Relaxed structures: Im-3m Li(111) on P63/mmc Nb4AlC3(0001)

3 cells of Li(111) on 7 of Nb4AlC3(0001), with [1-21] along [5-4-10]; the film is strained by −2.5% and −2.5% in the plane and +1.5% along its normal. The learned potential PET-MAD placed the film on the substrate, for up to three pairs of terminations. DFT then relaxed up to 6 Å on each side of the interface, with the rest of the substrate held and the rest of the film rigid, and the same atoms of each slab alone.

The interface (Al7C21Li36Nb28), relaxed in r2SCAN+rVV10:
92
Lattice="-1.5676 8.1457 0 -6.2706 -5.4305 0 0 0 35.84" pbc="T T F"
Al -6.266 -1.813 6.669
Al -3.13 -1.813 6.669
Al -4.698 0.902 6.669
Al -1.562 0.902 6.669
Al -6.266 3.617 6.669
Al -3.13 3.617 6.669
Al -1.562 6.332 6.669
Nb -4.705 -2.714 8.877
Nb -6.273 0.001 8.877
Nb -3.138 0.001 8.877
Nb -0.002 0.001 8.877
Nb -4.705 2.716 8.877
Nb -1.57 2.716 8.877
Nb -3.138 5.431 8.877
C -6.272 -3.621 10.052
C -4.705 -0.905 10.052
C -1.57 -0.905 10.052
C -6.272 1.81 10.052
C -3.137 1.81 10.052
C -4.705 4.525 10.052
C -1.57 4.525 10.052
Nb -6.273 -1.81 11.352
Nb -3.138 -1.81 11.352
Nb -4.705 0.906 11.352
Nb -1.57 0.906 11.352
Nb -6.273 3.621 11.352
Nb -3.138 3.621 11.352
Nb -1.57 6.336 11.352
C -6.27 -5.428 12.671
C -4.702 -2.718 12.674
C -6.273 -0.002 12.672
C -3.136 0.001 12.674
C -4.699 2.712 12.672
C -1.567 2.715 12.675
C -3.133 5.43 12.674
Nb -6.273 -3.614 14.021
Nb -4.705 -0.903 14.012
Nb -1.569 -0.902 14.011
Nb -6.272 1.811 14.001
Nb -3.131 1.81 14.022
Nb -4.704 4.524 14.012
Nb -1.572 4.525 14.021
C -6.278 -1.807 15.348
C -3.134 -1.809 15.315
C -4.696 0.91 15.321
C -1.563 0.916 15.349
C -6.277 3.627 15.321
C -1.568 6.331 15.319
C -3.131 3.616 15.35
Nb -4.687 -2.714 16.475
Nb -6.263 0.018 16.466
Nb -3.139 -0.022 16.475
Nb -7.825 2.695 16.463
Nb -4.724 2.706 16.468
Nb -1.566 2.714 16.541
Nb -3.144 5.439 16.475
Li -5.698 -3.774 18.838
Li -3.448 1.43 18.828
Li -1.722 5.085 18.832
Li -5.412 -0.986 19.001
Li -1.254 -0.276 19.008
Li -4.262 3.963 19
Li -3.146 -1.802 19.163
Li -6.213 1.814 19.392
Li -1.533 2.741 20.21
Li -4.759 -3.33 21.292
Li -3.661 0.406 21.288
Li -2.539 5.728 21.293
Li -6.095 -0.885 21.921
Li -0.848 0.348 21.883
Li -3.993 3.314 21.865
Li -6.269 1.838 22.869
Li -3.114 -1.78 23.118
Li -1.575 2.74 23.23
Li -5.228 -3.593 24.151
Li -3.661 0.932 24.151
Li -2.093 5.458 24.151
Li -5.749 -0.875 25.045
Li -1.046 0.03 25.045
Li -4.181 3.65 25.045
Li -3.135 -1.777 26.171
Li -6.27 1.843 26.171
Li -1.567 2.748 26.171
Li -5.225 -3.587 27.202
Li -3.657 0.939 27.202
Li -2.09 5.464 27.202
Li -5.747 -0.869 27.906
Li -1.044 0.036 27.906
Li -4.179 3.657 27.906
Li -3.136 -1.772 29.259
Li -6.272 1.849 29.259
Li -1.569 2.754 29.259

The strained slab of Im-3m Li(111) alone (Li36), relaxed in r2SCAN+rVV10:
36
Lattice="-1.5676 8.1457 0 -6.2706 -5.4305 0 0 0 25.6" pbc="T T F"
Li -5.226 -3.589 7.17
Li -3.669 0.949 7.165
Li -2.124 5.452 7.162
Li -5.763 -0.861 8.455
Li -1.05 0.025 8.46
Li -4.189 3.646 8.488
Li -3.155 -1.774 9.165
Li -6.287 1.843 9.186
Li -1.571 2.745 9.168
Li -5.236 -3.58 10.238
Li -3.663 0.939 10.236
Li -2.114 5.458 10.237
Li -5.752 -0.868 11.293
Li -1.041 0.034 11.298
Li -4.191 3.646 11.312
Li -3.138 -1.775 12.208
Li -6.275 1.84 12.216
Li -1.57 2.752 12.209
Li -5.234 -3.583 13.338
Li -3.666 0.943 13.338
Li -2.099 5.468 13.338
Li -5.754 -0.865 14.232
Li -1.051 0.04 14.232
Li -4.187 3.66 14.232
Li -3.14 -1.767 15.358
Li -6.276 1.854 15.358
Li -1.573 2.759 15.358
Li -5.23 -3.576 16.388
Li -3.663 0.949 16.388
Li -2.095 5.474 16.388
Li -5.753 -0.858 17.092
Li -1.05 0.047 17.092
Li -4.185 3.667 17.092
Li -3.142 -1.761 18.446
Li -6.277 1.859 18.446
Li -1.574 2.764 18.446

The interface (Al7C21Li36Nb28), relaxed in r2SCAN+rVV10:
92
Lattice="-1.5676 8.1457 0 -6.2706 -5.4305 0 0 0 35.84" pbc="T T F"
Nb -4.701 -2.716 6.634
Nb -6.269 -0.001 6.634
Nb -3.133 -0.001 6.634
Nb -7.836 2.714 6.634
Nb -4.701 2.714 6.634
Nb -1.566 2.714 6.634
Nb -3.133 5.429 6.634
C -6.27 -1.812 7.743
C -3.134 -1.812 7.743
C -4.702 0.903 7.743
C -1.567 0.903 7.743
C -6.27 3.619 7.743
C -3.134 3.619 7.743
C -1.567 6.334 7.743
Nb -6.269 -3.62 9.117
Nb -4.701 -0.904 9.117
Nb -1.566 -0.904 9.117
Nb -6.269 1.811 9.117
Nb -3.134 1.811 9.117
Nb -4.701 4.526 9.117
Nb -1.566 4.526 9.117
C -4.702 -2.718 10.414
C -6.269 -0.003 10.414
C -3.134 -0.002 10.414
C -4.702 2.713 10.414
C -1.567 2.713 10.414
C -3.134 5.428 10.414
C -1.567 8.143 10.414
Nb -3.129 3.62 11.75
Nb -6.267 -1.809 11.759
Nb -3.132 -1.81 11.753
Nb -4.699 0.903 11.751
Nb -1.564 0.906 11.754
Nb -6.268 3.623 11.751
Nb -1.563 6.337 11.754
C -6.275 1.804 13.047
C -3.13 1.808 13.046
C -4.708 4.53 13.045
C -6.272 -3.618 13.055
C -4.708 -0.908 13.055
C -1.569 -0.904 13.05
C -1.565 4.523 13.052
Nb -3.136 -0.002 14.243
Nb -7.832 2.718 14.244
Nb -4.699 2.714 14.221
Nb -3.129 5.426 14.237
Nb -4.7 -2.717 14.255
Nb -6.267 -0.003 14.255
Nb -1.564 2.715 14.253
Al -3.074 -1.843 16.483
Al -1.611 0.864 16.48
Al -4.723 0.979 16.503
Al -6.182 3.604 16.503
Al -3.187 3.562 16.497
Al -1.599 6.376 16.481
Al -6.28 -1.808 16.615
Li -6.22 -5.296 18.505
Li -3.26 -0.04 18.509
Li -3.045 5.323 18.522
Li -4.461 -2.764 18.625
Li -6.348 0.251 18.63
Li -1.745 2.526 18.634
Li -4.701 2.724 18.745
Li -6.286 -1.802 20.353
Li -1.533 -0.912 20.426
Li -4.316 0.64 21.065
Li -6.726 3.465 21.094
Li -3.085 4.104 21.105
Li -3.72 -2.277 21.898
Li -7.089 0.677 21.912
Li -1.747 1.658 21.921
Li -6.291 -1.812 23.231
Li -4.739 2.73 23.158
Li -1.567 -0.901 23.286
Li -5.773 -4.514 24.114
Li -4.206 0.011 24.114
Li -2.638 4.537 24.114
Li -3.686 -2.706 25.009
Li -6.821 0.915 25.009
Li -2.118 1.82 25.009
Li -6.302 -1.801 26.134
Li -1.599 -0.896 26.134
Li -4.734 2.724 26.134
Li -5.78 -4.517 27.165
Li -4.212 0.009 27.165
Li -2.645 4.534 27.165
Li -3.693 -2.706 27.869
Li -6.828 0.914 27.869
Li -2.125 1.819 27.869
Li -6.307 -1.799 29.222
Li -1.604 -0.894 29.222
Li -4.739 2.726 29.222
